Relaxed structures from a DFT study of the etch step *Ti + *OH + HBr(g) → *Ti-Br + H2O(g) (HBr turning OH into H2O; once the site has reacted with 1 HBr) on bare rutile TiO2(110)

They can include metastable forms and reference structures, such as a clean host or a free molecule. Learned potentials proposed many of the starting structures, and made any amorphous part.

A slab (BrH13O78Ti36), relaxed in r2SCAN+rVV10 with the first 54 atoms held:
128
Lattice="10.9719 0 0 3.3121 10.4601 0 0 0 27.5" pbc="T T F"
H 0.693 0.504 6
H 3.074 2.247 6
H 5.455 3.991 6
H 7.835 5.734 6
H 10.216 7.477 6
H 12.597 9.221 6
H 6.201 1.511 6.433
O 2.484 1.582 6.391
O 4.865 3.325 6.391
H 8.581 3.255 6.433
H 10.962 4.998 6.433
O 7.245 5.068 6.391
H 2.371 6.741 6.433
O 9.626 6.812 6.391
H 4.751 8.485 6.433
O 12.007 8.555 6.391
H 7.132 10.228 6.433
O 3.415 10.299 6.391
O 6.676 0.872 7.001
O 9.057 2.615 7.001
O 11.438 4.358 7.001
O 2.846 6.102 7.001
O 5.227 7.845 7.001
O 7.608 9.588 7.001
Ti 0 0 8.27
Ti 5.486 0 8.27
O 9.032 0.152 8.27
O 4.321 1.591 8.27
Ti 2.381 1.743 8.27
Ti 7.867 1.743 8.27
O 11.413 1.895 8.27
O 6.701 3.335 8.27
Ti 4.761 3.487 8.27
Ti 10.247 3.487 8.27
O 2.821 3.639 8.27
O 9.082 5.078 8.27
Ti 1.656 5.23 8.27
Ti 7.142 5.23 8.27
O 5.202 5.382 8.27
O 11.463 6.821 8.27
Ti 4.037 6.973 8.27
Ti 9.523 6.973 8.27
O 7.583 7.125 8.27
O 2.871 8.565 8.27
Ti 6.417 8.717 8.27
Ti 11.903 8.717 8.27
O 9.963 8.869 8.27
O 5.252 10.308 8.27
O 6.676 0.872 9.538
O 9.057 2.615 9.538
O 11.438 4.358 9.538
O 2.846 6.102 9.538
O 5.227 7.845 9.538
O 7.608 9.588 9.538
O 2.385 1.72 10.302
O 4.779 3.478 10.295
O 7.158 5.224 10.305
O 9.541 6.965 10.295
O 11.939 8.717 10.301
O 3.333 10.448 10.319
Ti 3.562 2.572 11.416
Ti 10.774 7.852 11.418
O 4.744 1.027 11.547
O 7.112 2.774 11.543
O 2.422 4.18 11.538
Ti 5.97 4.334 11.465
O 9.503 4.524 11.542
O 4.81 5.923 11.549
Ti 8.365 6.092 11.465
O 11.883 6.255 11.547
O 7.196 7.67 11.549
O 9.578 9.42 11.538
O 8.629 0.701 11.556
Ti 1.16 0.816 11.569
Ti 6.695 0.849 11.608
O 11.021 2.453 11.556
Ti 11.461 4.344 11.608
O 3.294 7.99 11.575
Ti 13.174 9.611 11.567
O 5.683 9.74 11.575
Ti 9.072 2.605 11.69
Ti 2.868 6.088 11.676
Ti 5.249 7.825 11.678
Ti 7.623 9.574 11.676
O 2.417 1.747 12.831
O 4.774 3.482 12.835
O 7.159 5.221 12.841
O 9.537 6.97 12.835
O 11.903 8.693 12.83
O 3.327 10.454 12.857
O 6.686 0.876 13.516
O 9.045 2.642 13.52
O 11.441 4.359 13.516
O 2.859 6.068 13.533
O 5.26 7.812 13.531
O 7.646 9.574 13.533
Ti 2.394 1.73 14.62
Ti 4.767 3.479 14.621
Ti 7.168 5.207 14.634
Ti 9.541 6.975 14.622
Ti 11.927 8.711 14.62
O 9.038 0.109 14.874
Ti 7.786 1.674 14.889
O 11.463 1.885 14.874
Ti 10.35 3.551 14.889
O 2.845 8.572 14.907
O 5.264 10.344 14.907
O 4.313 1.621 14.951
O 6.701 3.356 14.952
O 2.872 3.596 14.952
O 9.074 5.094 14.952
Ti 1.707 5.252 15.004
O 5.256 5.329 14.966
O 11.448 6.846 14.953
Ti 4.071 6.963 15.001
O 7.63 7.067 14.966
Ti 6.429 8.691 15.001
O 10.001 8.817 14.953
Ti 8.776 10.425 15.004
Ti 3.328 10.453 15.019
O 6.705 0.857 16.049
O 11.455 4.335 16.049
O 9.095 2.575 16.108
O 2.871 6.101 16.08
O 5.234 7.849 16.073
O 7.613 9.574 16.08
H 9.482 2.045 16.827
Br 10.91 0.097 17.454

A slab (Br2H14O78Ti36), relaxed in r2SCAN+rVV10 with the first 54 atoms held:
130
Lattice="10.9719 0 0 3.3121 10.4601 0 0 0 27.5" pbc="T T F"
H 0.693 0.504 6
H 3.074 2.247 6
H 5.455 3.991 6
H 7.835 5.734 6
H 10.216 7.477 6
H 12.597 9.221 6
H 6.201 1.511 6.433
O 2.484 1.582 6.391
O 4.865 3.325 6.391
H 8.581 3.255 6.433
H 10.962 4.998 6.433
O 7.245 5.068 6.391
H 2.371 6.741 6.433
O 9.626 6.812 6.391
H 4.751 8.485 6.433
O 12.007 8.555 6.391
H 7.132 10.228 6.433
O 3.415 10.299 6.391
O 6.676 0.872 7.001
O 9.057 2.615 7.001
O 11.438 4.358 7.001
O 2.846 6.102 7.001
O 5.227 7.845 7.001
O 7.608 9.588 7.001
Ti 0 0 8.27
Ti 5.486 0 8.27
O 9.032 0.152 8.27
O 4.321 1.591 8.27
Ti 2.381 1.743 8.27
Ti 7.867 1.743 8.27
O 11.413 1.895 8.27
O 6.701 3.335 8.27
Ti 4.761 3.487 8.27
Ti 10.247 3.487 8.27
O 2.821 3.639 8.27
O 9.082 5.078 8.27
Ti 1.656 5.23 8.27
Ti 7.142 5.23 8.27
O 5.202 5.382 8.27
O 11.463 6.821 8.27
Ti 4.037 6.973 8.27
Ti 9.523 6.973 8.27
O 7.583 7.125 8.27
O 2.871 8.565 8.27
Ti 6.417 8.717 8.27
Ti 11.903 8.717 8.27
O 9.963 8.869 8.27
O 5.252 10.308 8.27
O 6.676 0.872 9.538
O 9.057 2.615 9.538
O 11.438 4.358 9.538
O 2.846 6.102 9.538
O 5.227 7.845 9.538
O 7.608 9.588 9.538
O 2.383 1.721 10.293
O 4.799 3.486 10.293
O 7.162 5.219 10.317
O 9.527 6.948 10.294
O 11.939 8.72 10.293
O 3.332 10.451 10.316
Ti 3.591 2.604 11.377
Ti 10.736 7.833 11.378
Ti 6.685 0.851 11.524
O 4.75 1.026 11.534
O 2.422 4.186 11.521
Ti 11.462 4.35 11.524
O 11.883 6.249 11.533
O 9.573 9.423 11.521
O 8.628 0.702 11.55
Ti 1.172 0.821 11.561
O 11.021 2.455 11.551
O 7.123 2.758 11.562
Ti 6.011 4.385 11.561
O 9.516 4.51 11.562
O 4.802 5.929 11.559
Ti 8.305 6.068 11.56
O 7.193 7.68 11.558
O 3.29 7.991 11.569
Ti 13.164 9.604 11.561
O 5.683 9.743 11.569
Ti 9.071 2.605 11.687
Ti 2.863 6.092 11.69
Ti 5.243 7.832 11.678
Ti 7.622 9.578 11.69
O 2.417 1.751 12.824
O 4.753 3.469 12.823
O 9.556 6.986 12.823
O 11.899 8.694 12.823
O 7.157 5.224 12.859
O 3.327 10.453 12.856
O 6.653 0.828 13.494
O 9.074 2.602 13.55
O 11.498 4.375 13.494
O 2.854 6.081 13.541
O 5.244 7.833 13.531
O 7.636 9.583 13.541
Ti 2.395 1.741 14.606
Ti 4.78 3.468 14.605
Ti 9.547 6.958 14.605
Ti 11.913 8.711 14.606
Ti 7.723 1.617 14.736
Ti 10.422 3.594 14.736
O 6.708 3.313 14.85
O 9.113 5.074 14.848
O 9.036 0.136 14.856
O 4.302 1.611 14.943
O 11.438 1.895 14.856
O 5.231 5.318 14.917
O 11.462 6.854 14.943
O 7.647 7.088 14.916
O 2.841 8.583 14.917
O 5.255 10.351 14.916
O 2.874 3.597 14.951
Ti 7.159 5.219 14.957
Ti 1.729 5.259 15.03
Ti 4.067 6.975 14.999
Ti 6.419 8.697 14.999
O 9.999 8.814 14.951
Ti 8.76 10.408 15.03
Ti 3.325 10.455 14.972
O 6.704 0.871 16.017
O 11.441 4.34 16.017
O 2.887 6.111 16.099
O 5.244 7.834 16.072
O 7.598 9.561 16.099
O 9.069 2.61 16.28
H 8.588 3.267 16.85
H 9.545 1.961 16.86
Br 10.849 0.179 17.437
Br 7.305 5.023 17.431

A slab (Br2H12O77Ti36), relaxed in r2SCAN+rVV10 with the first 54 atoms held:
127
Lattice="10.9719 0 0 3.3121 10.4601 0 0 0 27.5" pbc="T T F"
H 0.693 0.504 6
H 3.074 2.247 6
H 5.455 3.991 6
H 7.835 5.734 6
H 10.216 7.477 6
H 12.597 9.221 6
H 6.201 1.511 6.433
O 2.484 1.582 6.391
O 4.865 3.325 6.391
H 8.581 3.255 6.433
H 10.962 4.998 6.433
O 7.245 5.068 6.391
H 2.371 6.741 6.433
O 9.626 6.812 6.391
H 4.751 8.485 6.433
O 12.007 8.555 6.391
H 7.132 10.228 6.433
O 3.415 10.298 6.391
O 6.676 0.872 7.001
O 9.057 2.615 7.001
O 11.438 4.358 7.001
O 2.846 6.102 7.001
O 5.227 7.845 7.001
O 7.608 9.588 7.001
Ti 0 0 8.27
Ti 5.486 0 8.27
O 9.032 0.152 8.27
O 4.321 1.591 8.27
Ti 2.381 1.743 8.27
Ti 7.867 1.743 8.27
O 11.413 1.895 8.27
O 6.701 3.335 8.27
Ti 4.761 3.487 8.27
Ti 10.247 3.487 8.27
O 2.822 3.639 8.27
O 9.082 5.078 8.27
Ti 1.656 5.23 8.27
Ti 7.142 5.23 8.27
O 5.202 5.382 8.27
O 11.463 6.821 8.27
Ti 4.037 6.973 8.27
Ti 9.523 6.973 8.27
O 7.583 7.125 8.27
O 2.871 8.565 8.27
Ti 6.417 8.717 8.27
Ti 11.903 8.717 8.27
O 9.964 8.869 8.27
O 5.252 10.308 8.27
O 6.676 0.872 9.538
O 9.057 2.615 9.538
O 11.438 4.358 9.538
O 2.846 6.102 9.538
O 5.227 7.845 9.538
O 7.608 9.588 9.538
O 2.387 1.719 10.298
O 4.787 3.467 10.292
O 7.167 5.212 10.303
O 9.549 6.954 10.292
O 11.941 8.716 10.298
O 3.333 10.448 10.314
Ti 3.562 2.562 11.415
Ti 10.781 7.852 11.414
O 2.419 4.179 11.525
Ti 5.961 4.342 11.465
O 4.815 5.918 11.532
Ti 8.368 6.09 11.465
O 7.198 7.664 11.533
O 9.581 9.423 11.525
O 8.631 0.708 11.561
Ti 1.159 0.8 11.578
Ti 6.702 0.852 11.579
O 4.747 1.024 11.554
O 11.014 2.453 11.561
O 7.125 2.77 11.573
Ti 11.467 4.33 11.578
O 9.503 4.512 11.573
O 11.885 6.251 11.554
O 3.296 7.986 11.572
Ti 13.186 9.61 11.579
O 5.688 9.736 11.572
Ti 9.074 2.6 11.745
Ti 2.865 6.085 11.671
Ti 5.252 7.825 11.668
Ti 7.633 9.565 11.671
O 2.404 1.756 12.829
O 4.764 3.486 12.824
O 7.157 5.224 12.834
O 9.536 6.981 12.824
O 11.898 8.708 12.829
O 3.328 10.453 12.843
O 6.693 0.844 13.519
O 11.47 4.341 13.518
O 2.885 6.059 13.522
O 5.27 7.797 13.519
O 7.649 9.546 13.522
O 9.079 2.597 13.6
Ti 2.391 1.72 14.621
Ti 4.77 3.471 14.612
Ti 7.193 5.174 14.628
Ti 9.547 6.97 14.612
Ti 11.935 8.708 14.622
O 9.056 0.108 14.947
O 4.303 1.604 14.929
Ti 7.756 1.607 14.873
O 11.459 1.868 14.947
O 6.698 3.325 14.893
Ti 10.422 3.56 14.872
O 9.104 5.087 14.893
O 11.467 6.85 14.929
O 2.852 8.557 14.881
O 5.277 10.333 14.881
O 2.88 3.589 14.953
Ti 1.739 5.262 15.002
O 5.274 5.312 14.965
Ti 4.092 6.949 14.988
O 7.639 7.045 14.965
Ti 6.435 8.665 14.989
O 10.005 8.807 14.953
Ti 8.754 10.399 15.001
Ti 3.354 10.416 15.138
O 6.655 0.83 16.046
O 11.495 4.374 16.045
O 2.896 6.107 16.081
O 5.245 7.833 16.065
O 7.599 9.551 16.081
Br 9.001 2.704 16.888
Br 3.438 10.3 17.5

A slab (Br2H12O77Ti36), relaxed in r2SCAN+rVV10 with the first 54 atoms held:
127
Lattice="10.9719 0 0 3.3121 10.4601 0 0 0 27.5" pbc="T T F"
H 0.69 0.5 6
H 3.07 2.25 6
H 5.45 3.99 6
H 7.84 5.73 6
H 10.22 7.48 6
H 12.6 9.22 6
H 6.2 1.51 6.43
O 2.48 1.58 6.39
O 4.86 3.33 6.39
H 8.58 3.25 6.43
H 10.96 5 6.43
O 7.25 5.07 6.39
H 2.37 6.74 6.43
O 9.63 6.81 6.39
H 4.75 8.48 6.43
O 12.01 8.56 6.39
H 7.13 10.23 6.43
O 3.42 10.3 6.39
O 6.68 0.87 7
O 9.06 2.62 7
O 11.44 4.36 7
O 2.85 6.1 7
O 5.23 7.85 7
O 7.61 9.59 7
Ti 0 0 8.27
Ti 5.49 0 8.27
O 9.03 0.15 8.27
O 4.32 1.59 8.27
Ti 2.38 1.74 8.27
Ti 7.87 1.74 8.27
O 11.41 1.9 8.27
O 6.7 3.33 8.27
Ti 4.76 3.49 8.27
Ti 10.25 3.49 8.27
O 2.82 3.64 8.27
O 9.08 5.08 8.27
Ti 1.66 5.23 8.27
Ti 7.14 5.23 8.27
O 5.2 5.38 8.27
O 11.46 6.82 8.27
Ti 4.04 6.97 8.27
Ti 9.52 6.97 8.27
O 7.58 7.13 8.27
O 2.87 8.56 8.27
Ti 6.42 8.72 8.27
Ti 11.9 8.72 8.27
O 9.96 8.87 8.27
O 5.25 10.31 8.27
O 6.68 0.87 9.54
O 9.06 2.62 9.54
O 11.44 4.36 9.54
O 2.85 6.1 9.54
O 5.23 7.85 9.54
O 7.61 9.59 9.54
O 2.394 1.742 10.292
O 4.795 3.492 10.297
O 7.161 5.223 10.312
O 9.525 6.955 10.297
O 11.917 8.716 10.291
O 3.326 10.459 10.302
Ti 3.631 2.635 11.414
Ti 10.695 7.806 11.414
Ti 1.226 0.862 11.465
O 4.753 1.035 11.537
O 2.424 4.188 11.544
O 11.876 6.252 11.537
O 3.285 8.009 11.544
O 9.572 9.423 11.544
Ti 13.113 9.562 11.465
O 5.669 9.756 11.545
O 8.64 0.703 11.562
Ti 6.694 0.865 11.58
O 11.019 2.445 11.563
O 7.129 2.761 11.573
Ti 6.033 4.398 11.58
Ti 11.446 4.353 11.577
O 9.513 4.506 11.574
O 4.798 5.938 11.56
Ti 8.283 6.056 11.578
O 7.188 7.688 11.561
Ti 9.075 2.603 11.743
Ti 2.863 6.086 11.673
Ti 5.241 7.837 11.667
Ti 7.626 9.583 11.671
O 2.406 1.735 12.824
O 4.767 3.467 12.829
O 7.158 5.225 12.842
O 9.557 6.973 12.828
O 11.919 8.701 12.824
O 3.326 10.457 12.834
O 6.682 0.862 13.52
O 11.458 4.361 13.519
O 2.845 6.116 13.523
O 5.221 7.868 13.519
O 7.607 9.605 13.522
O 9.073 2.608 13.601
Ti 10.955 0.038 14.628
Ti 2.406 1.741 14.612
Ti 4.784 3.492 14.622
Ti 9.525 6.964 14.621
Ti 11.912 8.702 14.612
O 9.045 0.123 14.9
O 4.298 1.62 14.946
Ti 7.726 1.65 14.874
O 11.451 1.885 14.899
O 6.69 3.342 14.944
O 2.875 3.606 14.937
Ti 10.392 3.603 14.872
O 9.093 5.102 14.944
O 5.213 5.337 14.887
O 11.457 6.863 14.946
O 7.637 7.112 14.887
O 9.993 8.819 14.936
Ti 1.734 5.271 15.003
Ti 4.054 7.005 14.989
O 2.85 8.625 14.958
Ti 6.397 8.721 14.988
O 5.215 10.357 14.958
Ti 8.749 10.408 15.002
Ti 7.136 5.255 15.143
O 6.651 0.838 16.046
O 11.491 4.382 16.046
O 2.887 6.122 16.082
O 5.242 7.839 16.066
O 7.59 9.566 16.081
Br 9.146 2.508 16.889
Br 7.053 5.369 17.504

A slab (Br2H12O77Ti36), relaxed in r2SCAN+rVV10 with the first 54 atoms held:
127
Lattice="10.9719 0 0 3.3121 10.4601 0 0 0 27.5" pbc="T T F"
H 0.693 0.504 6
H 3.074 2.247 6
H 5.455 3.991 6
H 7.835 5.734 6
H 10.216 7.477 6
H 12.597 9.221 6
H 6.201 1.511 6.433
O 2.484 1.582 6.391
O 4.865 3.325 6.391
H 8.581 3.255 6.433
H 10.962 4.998 6.433
O 7.245 5.068 6.391
H 2.371 6.741 6.433
O 9.626 6.812 6.391
H 4.751 8.485 6.433
O 12.007 8.555 6.391
H 7.132 10.228 6.433
O 3.415 10.299 6.391
O 6.676 0.872 7.001
O 9.057 2.615 7.001
O 11.438 4.358 7.001
O 2.846 6.102 7.001
O 5.227 7.845 7.001
O 7.608 9.588 7.001
Ti 0 0 8.27
Ti 5.486 0 8.27
O 9.032 0.152 8.27
O 4.321 1.591 8.27
Ti 2.381 1.743 8.27
Ti 7.867 1.743 8.27
O 11.413 1.895 8.27
O 6.701 3.335 8.27
Ti 4.761 3.487 8.27
Ti 10.247 3.487 8.27
O 2.821 3.639 8.27
O 9.082 5.078 8.27
Ti 1.656 5.23 8.27
Ti 7.142 5.23 8.27
O 5.202 5.382 8.27
O 11.463 6.821 8.27
Ti 4.037 6.973 8.27
Ti 9.523 6.973 8.27
O 7.583 7.125 8.27
O 2.871 8.565 8.27
Ti 6.417 8.717 8.27
Ti 11.903 8.717 8.27
O 9.963 8.869 8.27
O 5.252 10.308 8.27
O 6.676 0.872 9.538
O 9.057 2.615 9.538
O 11.438 4.358 9.538
O 2.846 6.102 9.538
O 5.227 7.845 9.538
O 7.608 9.588 9.538
O 2.381 1.728 10.291
O 4.803 3.48 10.29
O 7.167 5.213 10.313
O 9.533 6.944 10.291
O 11.934 8.724 10.29
O 3.328 10.456 10.314
Ti 3.595 2.6 11.372
Ti 10.736 7.831 11.371
Ti 6.685 0.847 11.481
O 4.751 1.023 11.53
O 2.421 4.189 11.516
Ti 11.469 4.354 11.481
O 11.886 6.248 11.529
O 9.571 9.424 11.516
O 8.624 0.713 11.571
Ti 1.17 0.806 11.578
O 11.012 2.461 11.571
O 7.132 2.752 11.585
Ti 6.019 4.395 11.578
O 9.519 4.5 11.585
O 4.799 5.93 11.56
Ti 8.292 6.063 11.579
O 7.193 7.683 11.56
O 3.292 7.989 11.572
Ti 13.181 9.598 11.579
O 5.686 9.741 11.572
Ti 9.075 2.602 11.701
Ti 2.865 6.088 11.703
Ti 5.248 7.828 11.68
Ti 7.624 9.577 11.703
O 2.415 1.753 12.826
O 4.755 3.468 12.826
O 7.157 5.224 12.841
O 9.556 6.984 12.826
O 11.898 8.698 12.826
O 3.327 10.454 12.842
O 6.604 0.789 13.478
O 11.55 4.41 13.477
O 5.247 7.829 13.535
O 9.077 2.601 13.624
O 2.861 6.082 13.552
O 7.634 9.577 13.552
Ti 7.675 1.577 14.645
Ti 2.399 1.727 14.611
Ti 4.777 3.483 14.611
Ti 10.475 3.629 14.645
Ti 9.535 6.966 14.611
Ti 11.926 8.704 14.611
O 9.031 0.151 14.879
O 4.296 1.606 14.949
O 11.426 1.905 14.879
O 6.725 3.302 14.872
O 9.12 5.056 14.872
O 5.24 5.312 14.931
O 11.469 6.858 14.949
O 7.651 7.077 14.931
O 2.839 8.589 14.925
O 5.251 10.356 14.925
O 2.882 3.601 14.957
Ti 4.075 6.977 15.004
Ti 6.415 8.689 15.004
O 9.994 8.809 14.957
Ti 10.967 0.021 15.102
Ti 7.185 5.185 15.103
Ti 1.744 5.271 15.057
Ti 8.745 10.397 15.057
O 6.714 0.878 15.996
O 11.433 4.332 15.996
O 2.901 6.119 16.121
O 5.244 7.834 16.081
O 7.587 9.551 16.12
Br 10.906 0.105 17.479
Br 7.255 5.093 17.48
